Relaxed structures from a DFT study of S on C's site at the triple Shockley stacking fault (5,3) on (0001) in SiC (P63mc); 4H polytype

They can include metastable forms, forms that only their symmetry keeps from distorting, and reference structures, such as a clean host or a free molecule. Many lattices were held, and may come from another functional. Learned potentials proposed many of the starting structures, and made any amorphous part.

A periodic cell with the fault and a point defect at one site (143 C, 1 S and 144 Si atoms), relaxed in r2SCAN:
288
Lattice="9.2277 -5.3276 0 0 10.6552 0 -1.538 -0.8879 30.1988" pbc="T T T"
Si 4.614 -2.665 0.017
Si 7.69 -2.665 0.017
Si 0 -0.001 0.017
Si 3.076 -0.001 0.017
Si 6.152 -0.001 0.017
Si 1.538 2.663 0.017
Si 4.614 2.663 0.017
Si 7.69 2.663 0.017
Si 0 5.327 0.017
Si 3.076 5.327 0.017
Si 6.152 5.327 0.017
Si 1.538 7.991 0.017
C 4.615 -2.664 1.902
C 7.691 -2.664 1.902
C 0.001 -0.001 1.902
C 3.077 -0.001 1.902
C 6.153 -0.001 1.902
C 1.539 2.663 1.902
C 4.614 2.663 1.902
C 7.69 2.663 1.902
C 0.001 5.327 1.902
C 3.077 5.327 1.902
C 6.152 5.327 1.902
C 1.539 7.991 1.902
Si 6.153 -3.552 2.53
Si 1.539 -0.889 2.53
Si 4.615 -0.889 2.53
Si 7.691 -0.888 2.53
Si 0.001 1.775 2.53
Si 3.077 1.775 2.53
Si 6.152 1.775 2.53
Si 1.539 4.439 2.53
Si 4.614 4.439 2.53
Si 7.69 4.439 2.53
Si 0.001 7.103 2.53
Si 3.077 7.103 2.53
C 6.152 -3.553 4.409
C 1.539 -0.889 4.409
C 4.615 -0.889 4.409
C 7.69 -0.888 4.409
C 0.001 1.775 4.409
C 3.076 1.775 4.408
C 6.152 1.775 4.409
C 1.538 4.439 4.409
C 4.614 4.439 4.409
C 7.69 4.439 4.409
C 0.001 7.103 4.409
C 3.077 7.103 4.409
Si 7.69 -4.441 5.044
Si 3.077 -1.777 5.044
Si 6.153 -1.777 5.044
Si 1.539 0.887 5.044
Si 4.614 0.887 5.044
Si 7.69 0.887 5.044
Si 0.001 3.551 5.044
Si 3.076 3.551 5.043
Si 6.152 3.551 5.044
Si 1.539 6.215 5.044
Si 4.615 6.215 5.044
Si 0.001 8.879 5.043
C 7.69 -4.44 6.928
C 3.077 -1.777 6.929
C 6.153 -1.777 6.929
C 1.538 0.887 6.928
C 4.614 0.887 6.928
C 7.69 0.888 6.929
C 0.001 3.552 6.929
C 3.076 3.551 6.928
C 6.152 3.55 6.929
C 1.539 6.216 6.929
C 4.615 6.214 6.929
C 0.001 8.879 6.928
Si 6.153 -3.553 7.557
Si 1.538 -0.888 7.557
Si 4.616 -0.889 7.557
Si 7.69 -0.887 7.557
Si 0.001 1.775 7.557
Si 3.076 1.775 7.557
Si 6.151 1.774 7.557
Si 1.539 4.44 7.557
Si 4.613 4.438 7.557
Si 7.691 4.439 7.557
Si 0.001 7.103 7.557
Si 3.078 7.102 7.557
C 6.154 -3.553 9.437
C 1.539 -0.888 9.436
C 4.617 -0.89 9.437
C 7.691 -0.886 9.437
C 0.001 1.775 9.436
C 3.075 1.775 9.436
C 6.151 1.774 9.437
C 1.539 4.442 9.437
C 4.612 4.438 9.437
C 7.691 4.439 9.436
C 0.001 7.105 9.437
C 3.079 7.101 9.437
Si 4.617 -2.665 10.067
Si 7.693 -2.661 10.065
Si 0.001 -0.001 10.066
Si 3.078 -0.004 10.064
Si 6.153 -0.001 10.069
Si 1.537 2.666 10.064
Si 4.613 2.662 10.067
Si 7.687 2.664 10.064
Si 0.001 5.329 10.067
Si 3.077 5.327 10.069
Si 6.151 5.324 10.064
Si 1.543 7.992 10.065
C 7.693 -2.658 11.943
C 3.081 -0.005 11.943
C 1.537 2.669 11.943
C 7.685 2.662 11.943
C 6.149 5.323 11.943
C 1.546 7.99 11.943
C 4.619 -2.667 11.95
C 0.001 0 11.95
C 6.153 -0.001 11.956
C 4.611 2.661 11.95
C 0.002 5.332 11.95
C 3.077 5.327 11.956
Si 7.679 -4.433 12.563
Si 3.081 -1.778 12.573
Si 6.155 -1.78 12.58
Si 1.55 0.894 12.563
Si 4.611 0.887 12.579
Si 7.693 0.891 12.58
Si 3.075 3.548 12.58
Si 6.15 3.55 12.573
Si 0.001 3.555 12.573
Si 1.537 6.219 12.58
Si 4.619 6.215 12.58
Si 0.001 8.866 12.563
C 7.661 -4.423 14.432
C 1.569 0.905 14.431
C 0.001 8.844 14.432
C 3.075 -1.775 14.457
C 6.151 -1.772 14.472
C 4.619 0.888 14.472
C 7.689 0.884 14.472
C 0.001 3.548 14.457
C 3.079 3.555 14.472
C 6.157 3.553 14.457
C 1.542 6.212 14.472
C 4.611 6.215 14.472
Si 6.149 -3.549 15.073
Si 1.502 -0.867 15.064
Si 4.611 -0.888 15.084
Si 7.693 -0.892 15.084
Si 0.001 1.733 15.064
Si 3.082 1.778 15.073
Si 6.155 1.78 15.084
Si 1.537 4.436 15.084
Si 4.62 4.439 15.084
Si 7.728 4.461 15.064
Si 0.002 7.098 15.073
Si 3.075 7.107 15.084
Si 0.001 0 16.934
C 6.159 -3.555 16.992
C 1.599 -0.923 16.971
C 4.621 -0.891 16.986
C 7.691 -0.882 16.987
C 0.001 1.845 16.971
C 3.071 1.772 16.992
C 6.147 1.772 16.987
C 1.539 4.446 16.986
C 4.609 4.436 16.987
C 7.631 4.405 16.972
C 0.002 7.109 16.992
C 3.083 7.1 16.987
Si 4.616 -2.665 17.604
Si 7.696 -2.652 17.602
Si 3.085 -0.011 17.601
Si 6.153 0 17.593
Si 1.534 2.675 17.601
Si 4.613 2.662 17.604
Si 7.679 2.661 17.601
Si 0.001 5.328 17.605
Si 3.077 5.327 17.593
Si 6.145 5.318 17.601
Si 1.552 7.99 17.602
S 0 -0.001 19.443
C 4.618 -2.667 19.516
C 7.672 -2.639 19.523
C 3.107 0.002 19.522
C 6.152 -0.001 19.508
C 7.676 2.635 19.522
C 1.556 2.688 19.522
C 4.61 2.661 19.516
C 0.001 5.331 19.516
C 3.076 5.327 19.508
C 6.121 5.329 19.522
C 1.551 7.963 19.523
Si 4.643 -0.896 20.142
Si 7.682 -0.86 20.142
Si 6.131 1.753 20.142
Si 4.585 4.431 20.142
Si 1.546 4.467 20.142
Si 3.097 7.081 20.142
Si 6.145 -3.549 20.151
Si 1.735 -1.002 20.225
Si 3.083 1.779 20.151
Si 0 2.002 20.225
Si 7.493 4.325 20.225
Si 0 7.095 20.151
C 6.15 -3.552 22.038
C 4.619 -0.892 22.036
C 7.689 -0.883 22.036
C 3.077 1.775 22.038
C 6.146 1.771 22.036
C 1.538 4.445 22.036
C 4.608 4.435 22.036
C 0 7.101 22.038
C 3.08 7.099 22.036
C 1.553 -0.898 22.064
C 0 1.793 22.064
C 7.673 4.429 22.064
Si 7.678 -4.434 22.673
Si 3.099 -1.791 22.689
Si 6.155 -1.775 22.669
Si 1.549 0.893 22.673
Si 4.613 0.883 22.669
Si 7.686 0.889 22.668
Si 6.127 3.536 22.689
Si -0.001 3.578 22.689
Si 3.072 3.552 22.669
Si 1.541 6.217 22.669
Si 4.613 6.21 22.668
Si -0.001 8.865 22.673
C 7.689 -4.441 24.55
C 3.081 -1.78 24.561
C 6.153 -1.777 24.551
C 1.537 0.886 24.551
C 4.612 0.885 24.552
C 7.688 0.888 24.551
C 6.145 3.547 24.561
C -0.001 3.557 24.561
C 3.073 3.55 24.551
C 1.538 6.216 24.552
C 4.614 6.213 24.551
C -0.001 8.878 24.551
Si 4.619 -2.668 25.191
Si 7.689 -2.664 25.188
Si -0.001 -0.001 25.185
Si 3.077 -0.002 25.189
Si 6.151 -0.001 25.186
Si 1.538 2.664 25.189
Si 4.608 2.66 25.191
Si 7.688 2.661 25.188
Si 0 5.332 25.191
Si 3.075 5.326 25.186
Si 6.15 5.326 25.188
Si 1.538 7.989 25.188
C 4.616 -2.666 27.075
C 7.69 -2.665 27.073
C 0 -0.001 27.071
C 3.075 -0.001 27.073
C 6.152 -0.001 27.073
C 1.537 2.662 27.073
C 4.612 2.662 27.075
C 7.69 2.663 27.073
C 0 5.329 27.075
C 3.076 5.326 27.073
C 6.152 5.326 27.073
C 1.538 7.991 27.073
Si 7.69 -4.441 27.701
Si 3.077 -1.778 27.702
Si 6.152 -1.777 27.702
Si 1.538 0.887 27.701
Si 4.614 0.886 27.702
Si 7.689 0.887 27.702
Si 0 3.551 27.702
Si 3.075 3.551 27.702
Si 6.151 3.55 27.702
Si 1.538 6.215 27.702
Si 4.614 6.214 27.702
Si 0 8.879 27.701
C 7.69 -4.441 29.58
C 3.076 -1.777 29.581
C 6.153 -1.777 29.581
C 1.538 0.887 29.58
C 4.614 0.887 29.581
C 7.69 0.888 29.581
C 0 3.551 29.58
C 3.076 3.551 29.581
C 6.152 3.551 29.581
C 1.538 6.215 29.581
C 4.614 6.214 29.581
C 0 8.879 29.58

A periodic cell with the fault and a point defect at one site (143 C, 1 S and 144 Si atoms), relaxed in r2SCAN:
288
Lattice="9.2277 -5.3276 0 0 10.6552 0 -1.538 -0.8879 30.1988" pbc="T T T"
Si 7.689 -2.666 0.012
Si 3.075 -0.002 0.013
Si 6.151 -0.002 0.013
Si 1.537 2.662 0.012
Si 4.613 2.662 0.012
Si 7.689 2.662 0.012
Si -0.001 5.327 0.013
Si 3.075 5.326 0.013
Si 6.151 5.326 0.012
Si 1.537 7.99 0.012
Si 4.614 7.989 0.013
Si -0.001 10.653 0.011
C 4.614 -2.665 1.905
C 7.689 -2.665 1.904
C 0 -0.001 1.904
C 3.075 -0.002 1.905
C 6.151 -0.001 1.905
C 1.537 2.663 1.905
C 4.613 2.662 1.904
C 7.689 2.662 1.904
C 0 5.327 1.905
C 3.075 5.326 1.905
C 6.151 5.326 1.904
C 1.538 7.99 1.904
Si 6.152 -3.553 2.526
Si 1.537 -0.889 2.526
Si 4.614 -0.889 2.526
Si 7.689 -0.889 2.526
Si 0 1.774 2.526
Si 3.075 1.775 2.526
Si 6.151 1.775 2.526
Si 1.537 4.438 2.526
Si 4.613 4.438 2.526
Si 7.689 4.438 2.525
Si 0 7.102 2.526
Si 3.075 7.102 2.526
C 6.151 -3.553 4.412
C 1.537 -0.889 4.412
C 4.613 -0.889 4.412
C 7.689 -0.889 4.412
C -0.001 1.774 4.412
C 3.075 1.775 4.412
C 6.151 1.775 4.412
C 1.537 4.438 4.412
C 4.613 4.438 4.412
C 7.689 4.438 4.412
C 0 7.102 4.412
C 3.075 7.102 4.412
Si 7.689 -4.441 5.04
Si 3.075 -1.777 5.04
Si 6.151 -1.777 5.04
Si 1.537 0.887 5.04
Si 4.613 0.887 5.04
Si 7.689 0.887 5.04
Si -0.001 3.55 5.04
Si 3.075 3.55 5.04
Si 6.151 3.55 5.04
Si 1.537 6.214 5.04
Si 4.613 6.214 5.04
Si -0.001 8.878 5.04
C 7.689 -4.441 6.932
C 3.075 -1.777 6.932
C 6.151 -1.777 6.932
C 1.537 0.886 6.932
C 4.613 0.886 6.932
C 7.689 0.887 6.932
C -0.001 3.551 6.932
C 3.075 3.55 6.932
C 6.151 3.55 6.932
C 1.537 6.214 6.932
C 4.613 6.214 6.932
C -0.001 8.878 6.932
Si 6.151 -3.553 7.554
Si 1.537 -0.89 7.553
Si 4.613 -0.89 7.554
Si 7.689 -0.889 7.554
Si -0.001 1.775 7.553
Si 3.075 1.774 7.554
Si 6.151 1.774 7.554
Si 1.537 4.439 7.554
Si 4.613 4.438 7.554
Si 7.689 4.438 7.553
Si -0.001 7.102 7.554
Si 3.076 7.102 7.554
C 6.152 -3.553 9.441
C 1.538 -0.889 9.44
C 4.614 -0.889 9.441
C 7.69 -0.888 9.441
C -0.001 1.775 9.44
C 3.074 1.774 9.441
C 6.151 1.775 9.44
C 1.538 4.439 9.441
C 4.613 4.438 9.44
C 7.689 4.438 9.44
C 0 7.103 9.44
C 3.076 7.102 9.441
Si 4.615 -2.665 10.065
Si 7.69 -2.664 10.064
Si -0.001 -0.001 10.062
Si 3.076 -0.002 10.064
Si 6.152 -0.001 10.065
Si 1.537 2.664 10.064
Si 4.612 2.662 10.064
Si 7.689 2.662 10.064
Si 0 5.328 10.065
Si 3.076 5.326 10.065
Si 6.151 5.326 10.064
Si 1.539 7.99 10.064
C 0 -0.001 11.949
C 4.617 -2.666 11.952
C 7.691 -2.663 11.952
C 3.077 -0.002 11.952
C 6.152 0 11.953
C 1.537 2.664 11.952
C 4.611 2.661 11.951
C 7.689 2.663 11.951
C 0.001 5.33 11.952
C 3.077 5.326 11.953
C 6.151 5.326 11.951
C 1.54 7.99 11.952
Si 7.689 -4.439 12.571
Si 3.081 -1.779 12.573
Si 6.153 -1.775 12.578
Si 1.538 0.887 12.57
Si 4.614 0.887 12.578
Si 7.69 0.888 12.579
Si 6.148 3.549 12.572
Si 0 3.556 12.573
Si 3.075 3.551 12.578
Si 1.54 6.215 12.578
Si 4.615 6.214 12.579
Si 0 8.877 12.571
C 7.69 -4.439 14.459
C 3.086 -1.782 14.461
C 6.155 -1.773 14.466
C 1.538 0.887 14.458
C 4.613 0.886 14.467
C 7.691 0.89 14.467
C 6.144 3.546 14.458
C 0.001 3.562 14.461
C 3.075 3.551 14.467
C 1.543 6.216 14.466
C 4.617 6.214 14.467
C 0.001 8.878 14.459
Si 6.152 -3.548 15.088
Si 1.551 -0.897 15.062
Si 4.619 -0.888 15.095
Si 7.689 -0.883 15.096
Si 0 1.791 15.062
Si 3.075 1.775 15.088
Si 6.15 1.773 15.095
Si 1.542 4.443 15.095
Si 4.612 4.438 15.095
Si 7.677 4.431 15.063
Si 0.004 7.101 15.088
Si 3.081 7.099 15.096
C 6.155 -3.547 16.975
C 1.555 -0.899 16.958
C 4.618 -0.888 16.984
C 7.692 -0.883 16.985
C 0 1.794 16.958
C 3.071 1.772 16.977
C 6.151 1.777 16.979
C 1.541 4.442 16.984
C 4.615 4.437 16.979
C 7.677 4.431 16.953
C 0.006 7.102 16.975
C 3.082 7.101 16.985
Si 0.002 0 17.384
Si 4.619 -2.664 17.622
Si 7.682 -2.654 17.613
Si 3.088 0.002 17.613
Si 6.153 0.006 17.632
Si 1.546 2.672 17.613
Si 4.609 2.66 17.619
Si 7.694 2.653 17.614
Si 0.003 5.33 17.622
Si 3.083 5.324 17.632
Si 6.145 5.335 17.614
Si 1.544 7.979 17.613
C 4.622 -2.664 19.515
C 7.677 -2.632 19.513
S -0.053 -0.032 19.545
C 3.108 -0.003 19.512
C 6.149 0.014 19.52
C 4.577 2.642 19.491
C 7.703 2.606 19.482
C 1.552 2.691 19.512
C 0.005 5.333 19.515
C 3.087 5.317 19.52
C 6.109 5.367 19.482
C 1.56 7.963 19.513
Si 6.15 -3.553 20.15
Si 1.751 -1.012 20.232
Si 4.65 -0.893 20.152
Si 7.679 -0.847 20.151
Si 3.077 1.775 20.152
Si 6.127 1.822 20.183
Si 0.001 2.02 20.232
Si 4.642 4.393 20.183
Si 1.552 4.471 20.152
Si -0.001 7.101 20.15
Si 3.107 7.072 20.151
Si 7.171 4.139 20.371
C 6.153 -3.558 22.035
C 4.615 -0.899 22.035
C 7.691 -0.888 22.034
C 3.077 1.775 22.036
C 1.53 4.444 22.035
C -0.004 7.106 22.035
C 3.077 7.102 22.035
C 1.558 -0.897 22.059
C 6.143 1.735 22.062
C 0.003 1.796 22.059
C 7.708 4.449 22.109
C 4.575 4.451 22.062
Si 6.125 3.535 22.614
Si 7.689 -4.44 22.679
Si 3.098 -1.793 22.683
Si 6.155 -1.776 22.666
Si 1.546 0.892 22.67
Si 4.617 0.871 22.677
Si 7.678 0.881 22.674
Si -0.002 3.578 22.683
Si 3.064 3.561 22.677
Si 1.541 6.217 22.666
Si 4.604 6.207 22.674
Si 0.001 8.877 22.679
C 6.151 -1.777 24.55
C 1.534 0.885 24.549
C 6.14 3.544 24.544
C 7.687 -4.436 24.557
C 3.078 -1.781 24.56
C 4.605 0.883 24.558
C 7.692 0.886 24.555
C 3.068 3.545 24.558
C -0.002 3.555 24.56
C 1.538 6.214 24.55
C 4.615 6.216 24.555
C 0.002 8.873 24.557
Si 4.619 -2.669 25.188
Si 7.685 -2.665 25.187
Si -0.005 -0.004 25.177
Si 3.073 -0.002 25.187
Si 6.149 0 25.178
Si 1.536 2.661 25.187
Si 4.612 2.661 25.182
Si 7.68 2.664 25.177
Si -0.001 5.332 25.188
Si 3.076 5.324 25.178
Si 6.148 5.317 25.177
Si 1.536 7.986 25.187
C 4.614 -2.665 27.077
C 7.688 -2.664 27.076
C -0.002 -0.002 27.071
C 3.072 -0.004 27.076
C 6.15 -0.002 27.072
C 1.534 2.66 27.076
C 4.61 2.66 27.076
C 7.687 2.663 27.072
C 0 5.326 27.077
C 3.075 5.325 27.072
C 6.15 5.325 27.072
C 1.538 7.988 27.076
Si 7.687 -4.442 27.694
Si 3.075 -1.779 27.699
Si 6.151 -1.776 27.698
Si 1.534 0.885 27.697
Si 4.611 0.886 27.696
Si 7.688 0.888 27.695
Si 3.074 3.549 27.696
Si 6.15 3.549 27.695
Si -0.002 3.55 27.699
Si 1.538 6.213 27.698
Si 4.614 6.212 27.695
Si -0.003 8.877 27.694
C 7.689 -4.441 29.581
C 3.075 -1.778 29.584
C 6.151 -1.777 29.583
C 1.536 0.886 29.583
C 4.613 0.886 29.582
C 7.689 0.887 29.582
C 6.15 3.55 29.583
C -0.001 3.55 29.584
C 3.074 3.55 29.582
C 1.538 6.214 29.583
C 4.613 6.213 29.582
C -0.001 8.878 29.581

A periodic cell with the fault and a point defect at one site (143 C, 1 S and 144 Si atoms), relaxed in r2SCAN:
288
Lattice="9.2277 -5.3276 0 0 10.6552 0 -1.538 -0.8879 30.1988" pbc="T T T"
Si 4.616 -2.665 0.016
Si 7.691 -2.665 0.015
Si 0.001 -0.001 0.016
Si 3.078 -0.001 0.015
Si 6.154 -0.001 0.016
Si 1.539 2.663 0.016
Si 4.615 2.662 0.015
Si 7.691 2.663 0.016
Si 0.002 5.327 0.016
Si 3.078 5.327 0.016
Si 6.153 5.326 0.016
Si 1.54 7.991 0.015
C 4.617 -2.664 1.905
C 7.693 -2.664 1.904
C 0.003 0 1.904
C 3.079 0 1.904
C 6.155 0 1.905
C 1.541 2.664 1.904
C 4.617 2.664 1.904
C 7.693 2.664 1.905
C 0.003 5.328 1.904
C 3.079 5.328 1.905
C 6.155 5.328 1.905
C 1.541 7.992 1.904
Si 6.155 -3.552 2.53
Si 1.541 -0.888 2.53
Si 4.617 -0.888 2.53
Si 7.693 -0.888 2.53
Si 0.003 1.776 2.53
Si 3.079 1.776 2.53
Si 6.155 1.776 2.53
Si 1.541 4.44 2.53
Si 4.617 4.44 2.53
Si 7.693 4.44 2.53
Si 0.003 7.104 2.53
Si 3.079 7.104 2.53
C 6.155 -3.552 4.412
C 1.542 -0.888 4.413
C 4.617 -0.888 4.412
C 7.693 -0.888 4.412
C 0.003 1.776 4.412
C 3.079 1.776 4.412
C 6.155 1.776 4.413
C 1.541 4.44 4.413
C 4.617 4.44 4.413
C 7.693 4.44 4.412
C 0.004 7.104 4.412
C 3.08 7.104 4.413
Si 7.693 -4.44 5.045
Si 3.08 -1.776 5.046
Si 6.155 -1.776 5.045
Si 1.542 0.888 5.045
Si 4.617 0.888 5.045
Si 7.693 0.888 5.045
Si 0.004 3.552 5.045
Si 3.079 3.552 5.045
Si 6.155 3.552 5.046
Si 1.542 6.216 5.045
Si 4.618 6.216 5.045
Si 0.004 8.879 5.045
C 7.693 -4.44 6.933
C 3.08 -1.776 6.934
C 6.156 -1.776 6.933
C 1.542 0.888 6.933
C 4.617 0.888 6.933
C 7.694 0.889 6.934
C 0.004 3.552 6.934
C 3.079 3.552 6.933
C 6.156 3.552 6.935
C 1.542 6.216 6.933
C 4.618 6.216 6.934
C 0.004 8.879 6.933
Si 6.156 -3.552 7.559
Si 1.541 -0.888 7.558
Si 4.619 -0.887 7.56
Si 7.693 -0.887 7.559
Si 0.003 1.776 7.559
Si 3.08 1.776 7.559
Si 6.155 1.775 7.559
Si 1.542 4.441 7.559
Si 4.617 4.44 7.559
Si 7.694 4.44 7.559
Si 0.004 7.104 7.559
Si 3.08 7.103 7.559
C 6.157 -3.552 9.443
C 1.542 -0.888 9.441
C 4.619 -0.888 9.443
C 7.693 -0.887 9.442
C 0.004 1.776 9.442
C 3.079 1.776 9.443
C 6.155 1.775 9.443
C 1.542 4.441 9.443
C 4.617 4.439 9.443
C 7.694 4.44 9.443
C 0.004 7.105 9.443
C 3.081 7.102 9.443
Si 4.618 -2.665 10.069
Si 7.696 -2.662 10.067
Si 0.005 0.001 10.066
Si 3.079 -0.002 10.068
Si 6.157 0.001 10.07
Si 1.54 2.664 10.068
Si 4.618 2.664 10.069
Si 7.691 2.663 10.068
Si 0.003 5.328 10.068
Si 3.081 5.328 10.069
Si 6.154 5.325 10.068
Si 1.545 7.993 10.067
C 4.621 -2.667 11.954
C 7.694 -2.663 11.954
C 0.004 -0.001 11.954
C 3.08 -0.003 11.953
C 6.155 -0.001 11.959
C 1.54 2.665 11.952
C 4.614 2.661 11.955
C 7.691 2.663 11.953
C 0.003 5.331 11.953
C 3.079 5.327 11.959
C 6.154 5.325 11.954
C 1.544 7.991 11.954
Si 7.687 -4.44 12.572
Si 3.086 -1.778 12.568
Si 6.154 -1.78 12.58
Si 1.547 0.89 12.569
Si 4.612 0.886 12.581
Si 7.696 0.89 12.579
Si 3.075 3.547 12.581
Si 6.152 3.549 12.569
Si 0.005 3.557 12.568
Si 1.538 6.215 12.58
Si 4.621 6.215 12.579
Si 0.001 8.872 12.572
C 7.688 -4.439 14.46
C 3.087 -1.782 14.46
C 6.156 -1.778 14.471
C 1.542 0.887 14.461
C 4.615 0.884 14.471
C 7.69 0.888 14.472
C 6.143 3.544 14.462
C 0.002 3.561 14.46
C 3.075 3.55 14.471
C 1.541 6.216 14.471
C 4.616 6.211 14.472
C 0.002 8.873 14.461
Si 7.684 4.433 15.05
Si 6.154 -3.552 15.08
Si 1.547 -0.898 15.055
Si 4.623 -0.888 15.086
Si 7.686 -0.887 15.091
Si -0.002 1.785 15.055
Si 3.08 1.776 15.079
Si 6.147 1.768 15.091
Si 1.544 4.444 15.086
Si 4.606 4.436 15.091
Si 0.003 7.101 15.08
Si 3.076 7.096 15.091
C 6.151 -3.558 16.986
C 1.562 -0.906 16.958
C 4.614 -0.895 16.984
C 7.69 -0.888 16.986
C -0.002 1.802 16.958
C 3.071 1.77 16.985
C 6.147 1.772 16.986
C 1.534 4.439 16.984
C 4.61 4.433 16.986
C 7.663 4.421 16.957
C -0.003 7.102 16.986
C 3.078 7.1 16.986
Si 0 -0.002 17.285
Si 4.611 -2.669 17.615
Si 7.683 -2.657 17.601
Si 3.084 -0.006 17.605
Si 6.151 -0.003 17.605
Si 7.679 2.648 17.606
Si 1.539 2.669 17.605
Si 4.612 2.66 17.611
Si -0.004 5.323 17.615
Si 3.075 5.324 17.605
Si 6.136 5.322 17.606
Si 1.543 7.978 17.601
C 4.618 -2.673 19.514
C 7.664 -2.644 19.511
S -0.01 -0.009 19.509
C 3.105 0 19.511
C 6.146 -0.006 19.509
C 7.672 2.626 19.512
C 1.555 2.685 19.511
C 4.6 2.653 19.513
C -0.004 5.332 19.514
C 3.07 5.322 19.509
C 6.113 5.327 19.512
C 1.545 7.955 19.511
Si 6.14 -3.555 20.156
Si 1.783 -1.036 20.249
Si 4.637 -0.905 20.151
Si 7.682 -0.862 20.151
Si 3.076 1.773 20.156
Si 6.123 1.751 20.151
Si -0.003 2.059 20.249
Si 4.581 4.423 20.151
Si 1.537 4.465 20.151
Si -0.006 7.091 20.157
Si 3.097 7.08 20.151
Si 7.427 4.285 20.255
C 6.148 -3.557 22.038
C 4.614 -0.895 22.036
C 7.683 -0.887 22.035
C 3.071 1.77 22.038
C 6.141 1.765 22.035
C 1.534 4.44 22.036
C 4.602 4.432 22.035
C -0.005 7.099 22.038
C 3.075 7.094 22.035
C 1.545 -0.901 22.065
C -0.005 1.785 22.065
C 7.67 4.426 22.069
Si 7.681 -4.44 22.679
Si 3.095 -1.796 22.681
Si 6.153 -1.773 22.673
Si 1.538 0.885 22.675
Si 4.615 0.877 22.673
Si 7.676 0.882 22.669
Si 6.119 3.531 22.681
Si -0.006 3.575 22.681
Si 3.069 3.554 22.673
Si 1.543 6.212 22.673
Si 4.604 6.203 22.669
Si -0.003 8.868 22.679
C 7.686 -4.442 24.553
C 3.079 -1.782 24.557
C 6.151 -1.78 24.552
C 1.537 0.885 24.551
C 4.609 0.883 24.552
C 7.688 0.886 24.55
C 3.072 3.547 24.552
C 6.144 3.545 24.558
C -0.002 3.555 24.557
C 1.535 6.214 24.552
C 4.614 6.211 24.551
C -0.002 8.874 24.553
Si 4.619 -2.67 25.189
Si 7.685 -2.666 25.186
Si -0.002 -0.003 25.178
Si 3.076 -0.002 25.187
Si 6.15 -0.003 25.179
Si 1.539 2.662 25.187
Si 4.605 2.656 25.189
Si 7.688 2.659 25.187
Si -0.001 5.332 25.189
Si 3.074 5.324 25.179
Si 6.149 5.326 25.187
Si 1.535 7.985 25.186
C 4.615 -2.667 27.076
C 7.691 -2.666 27.073
C 0 -0.002 27.069
C 3.076 -0.003 27.074
C 6.152 -0.002 27.071
C 1.537 2.662 27.074
C 4.613 2.661 27.076
C 7.689 2.662 27.074
C 0 5.327 27.076
C 3.076 5.325 27.071
C 6.152 5.325 27.074
C 1.539 7.99 27.074
Si 7.691 -4.442 27.699
Si 3.077 -1.778 27.7
Si 6.153 -1.778 27.699
Si 1.538 0.885 27.699
Si 4.614 0.885 27.699
Si 7.69 0.886 27.7
Si 3.076 3.55 27.699
Si 6.152 3.549 27.7
Si 0 3.55 27.7
Si 1.539 6.214 27.699
Si 4.614 6.213 27.7
Si 0.001 8.878 27.698
C 7.691 -4.441 29.581
C 3.078 -1.777 29.582
C 6.154 -1.777 29.582
C 1.539 0.887 29.581
C 4.615 0.886 29.582
C 7.691 0.887 29.582
C 0.001 3.551 29.582
C 3.077 3.551 29.582
C 6.153 3.55 29.583
C 1.54 6.215 29.582
C 4.615 6.214 29.582
C 0.001 8.879 29.581
